Relaxed surfaces of NiPtSi2 (Pmc21)

Miller indices refer to the conventional cell with roughly a = 3.4 Å, b = 5.9 Å, c = 5.3 Å. A slab's termination, or an adsorbate's site, needn't be the most stable one. Unless it was free, the lattice is the bulk crystal's, which may come from another functional.

A (111) slab (8 Ni, 8 Pt and 16 Si atoms), relaxed in r2SCAN with the first 14 atoms held:
32
Lattice="6.3856 0 0 1.8618 6.4928 0 0 0 23.8774" pbc="T T F"
Pt 5.433 2.311 10.011
Si 3.028 2.714 10.776
Pt 1.31 0.951 10.953
Si 4.612 5.554 11.042
Si 5.29 0.097 11.091
Ni 2.251 4.815 11.269
Si 6.874 3.375 11.575
Ni 4.513 3.636 12.302
Pt 3.572 1.014 12.607
Si 1.166 1.417 13.372
Pt 7.695 6.146 13.549
Si 2.751 4.257 13.638
Si 5.29 5.292 13.687
Ni 6.775 3.518 13.865
Ni 1.77 5.965 7.463
Pt 7.049 3.506 7.739
Si 4.784 3.961 8.097
Si 4.541 0.311 8.446
Si 0.79 1.258 8.356
Pt 3.08 2.175 8.456
Ni 4.164 6.028 8.783
Si 2.424 4.522 8.972
Ni 6.34 4.918 9.797
Si 5.031 2.063 14.118
Ni 2.618 2.344 14.883
Pt 3.506 6.239 15.273
Si 5.794 0.218 16.037
Pt 5.853 5.016 16.091
Ni 5.04 2.401 16.272
Si 7.303 3.205 16.266
Si 3.41 4.019 16.316
Si 3.412 0.835 16.596
